Relaxed surfaces of Al3ScO6 (Pna21)

Miller indices refer to the conventional cell with roughly a = 5.0 Å, b = 8.6 Å, c = 9.2 Å. A slab's termination, or an adsorbate's site, needn't be the most stable one. Unless it was free, the lattice is the bulk crystal's, which may come from another functional.

A (010) slab (24 Al, 48 O and 8 Sc atoms), relaxed in r2SCAN:
80
Lattice="4.9742 0 0 0 9.3554 0 0 0 32.0162" pbc="T T F"
O 0.277 3.38 7.393
O 2.78 5.901 7.39
Sc 1.462 4.71 8.132
Al 4.386 2.63 8.642
Al 3.508 6.65 8.723
O 4.567 0.851 8.937
O 2.771 3.196 9.049
O 0.241 6.229 9.133
O 2.544 8.279 9.115
Al 1.042 9.287 9.326
O 0.255 3.382 10.116
O 2.757 5.83 10.142
Al 1.837 2.738 10.44
O 1.918 0.981 10.466
Al 3.508 9.31 10.462
Al 1.301 6.814 10.577
O 0.142 8.318 10.552
Sc 4.099 4.716 11.221
O 2.447 8.064 11.677
O 4.193 1.064 11.755
O 2.54 3.402 11.918
O 0.742 5.7 11.866
Sc 0.845 0.073 12.402
Al 3.539 2.165 13.048
Al 1.538 4.621 13.14
O 3.163 5.596 13.148
Al 3.192 7.347 13.089
O 4.881 3.569 13.234
O 4.771 7.983 13.411
O 1.98 1.314 13.456
O 4.451 1.294 14.399
O 2.282 8.002 14.445
O 2.402 3.583 14.558
Al 4.04 4.633 14.617
O 0.705 5.601 14.627
Al 1.042 2.164 14.778
Al 0.708 7.351 14.76
Sc 3.307 0.088 15.53
O 0.057 3.409 15.851
O 3.333 5.73 15.915
O 1.641 1.052 16.101
O 4.917 8.086 16.165
Sc 1.668 4.765 16.486
Al 3.932 6.842 17.238
Al 4.266 2.673 17.256
O 4.269 0.923 17.39
Al 0.934 9.31 17.399
O 2.573 8.26 17.458
O 2.692 3.324 17.571
O 0.524 5.972 17.617
O 0.204 3.305 18.605
O 2.994 5.992 18.56
O 0.093 8.247 18.782
O 1.811 0.918 18.868
Al 1.782 2.669 18.927
Al 3.436 9.298 18.876
Al 1.435 6.843 18.969
Sc 4.13 4.751 19.615
O 4.233 1.022 20.15
O 2.434 8.08 20.098
O 2.527 3.386 20.339
O 0.781 5.742 20.261
Sc 0.875 0.038 20.795
Al 3.673 2.136 21.44
O 4.832 3.64 21.464
O 3.056 5.659 21.55
Al 1.466 4.632 21.554
Al 3.137 7.416 21.576
O 2.218 1.152 21.874
O 4.719 8.059 21.9
Al 3.932 4.609 22.69
O 4.733 1.551 22.884
O 2.43 3.602 22.902
O 2.203 7.874 22.967
O 0.408 5.529 23.079
Al 1.466 1.972 23.293
Al 0.588 7.308 23.375
Sc 3.512 0.032 23.884
O 2.194 1.223 24.626
O 4.697 8.058 24.624

A (010) slab (36 Al, 72 O and 12 Sc atoms), relaxed in r2SCAN with the first 46 atoms held:
120
Lattice="4.9742 0 0 0 9.3554 0 0 0 40.4375" pbc="T T F"
Sc 3.268 0.072 15.575
O 0.067 3.406 15.871
O 3.4 5.704 15.961
O 1.574 1.027 16.055
O 4.907 8.084 16.145
Sc 1.706 4.75 16.441
Al 4.259 2.694 17.288
Al 4.025 6.823 17.281
O 4.225 0.935 17.395
Al 0.884 9.306 17.373
O 2.54 8.245 17.478
O 2.663 3.309 17.563
O 0.656 5.995 17.586
O 3.143 5.995 18.641
O 0.176 3.309 18.663
O 0.053 8.245 18.748
O 1.738 0.935 18.831
Al 1.772 2.694 18.939
Al 1.538 6.823 18.946
Al 3.371 9.306 18.854
Sc 4.193 4.75 19.786
O 2.42 8.084 20.082
O 4.061 1.027 20.172
O 0.913 5.704 20.265
O 2.554 3.406 20.356
Sc 0.781 0.072 20.651
Al 3.436 2.146 21.491
Al 3.202 7.372 21.498
Al 1.603 4.628 21.584
O 3.237 5.612 21.606
O 4.922 3.567 21.689
O 1.831 1.318 21.797
O 4.798 7.986 21.774
O 4.318 1.318 22.851
O 2.311 7.986 22.874
O 2.435 3.567 22.959
O 0.75 5.612 23.042
Al 4.09 4.628 23.065
Al 0.715 7.372 23.15
Al 0.949 2.146 23.157
Sc 3.268 0.072 23.997
O 0.067 3.406 24.293
O 3.4 5.704 24.383
O 1.574 1.027 24.476
O 4.907 8.084 24.566
Sc 1.706 4.75 24.862
O 0.283 3.366 7.39
O 2.791 5.885 7.384
Sc 1.47 4.696 8.125
Al 4.391 2.618 8.639
Al 3.517 6.636 8.717
O 4.562 0.838 8.929
O 2.776 3.185 9.046
O 0.251 6.211 9.126
O 2.542 8.263 9.107
Al 1.038 9.272 9.311
O 0.26 3.364 10.116
O 2.769 5.818 10.137
Al 1.844 2.726 10.438
O 1.913 0.967 10.452
O 0.139 8.302 10.536
Al 3.503 9.296 10.455
Al 1.31 6.8 10.57
Sc 4.108 4.705 11.215
O 2.446 8.048 11.67
O 4.172 1.048 11.758
O 2.554 3.398 11.911
O 0.756 5.677 11.857
Sc 0.837 0.058 12.373
Al 3.507 2.15 13.057
Al 1.557 4.611 13.137
Al 3.2 7.341 13.086
O 3.184 5.587 13.151
O 4.905 3.539 13.263
O 1.921 1.329 13.421
O 4.786 7.965 13.388
O 4.381 1.284 14.419
O 2.294 7.987 14.447
O 2.418 3.578 14.548
Al 4.065 4.623 14.624
O 0.728 5.596 14.613
Al 0.983 2.161 14.749
Al 0.712 7.347 14.749
Al 4.262 2.669 25.689
Al 3.991 6.839 25.689
O 4.246 0.918 25.825
Al 0.909 9.3 25.813
O 2.556 8.256 25.889
O 2.68 3.309 25.991
O 0.593 5.962 26.019
O 0.188 3.287 27.05
O 3.053 6.006 27.017
O 0.069 8.217 27.174
O 1.79 0.909 27.287
Al 3.417 9.289 27.3
Al 1.774 2.663 27.352
Al 1.467 6.827 27.38
Sc 4.137 4.736 28.065
O 2.42 8.075 28.526
O 4.218 1 28.58
O 0.802 5.726 28.68
O 2.528 3.37 28.768
Sc 0.866 0.027 29.223
Al 3.665 2.123 29.868
O 4.835 3.625 29.901
Al 1.471 4.618 29.982
O 3.062 5.645 29.986
Al 3.13 7.403 29.999
O 2.205 1.141 30.3
O 4.714 8.042 30.322
Al 3.936 4.595 31.126
O 4.723 1.533 31.311
O 2.433 3.585 31.331
O 2.198 7.863 31.391
O 0.412 5.516 31.508
Al 1.457 1.958 31.72
Al 0.583 7.296 31.798
Sc 3.504 0.018 32.313
O 4.691 8.044 33.047
O 2.183 1.208 33.053
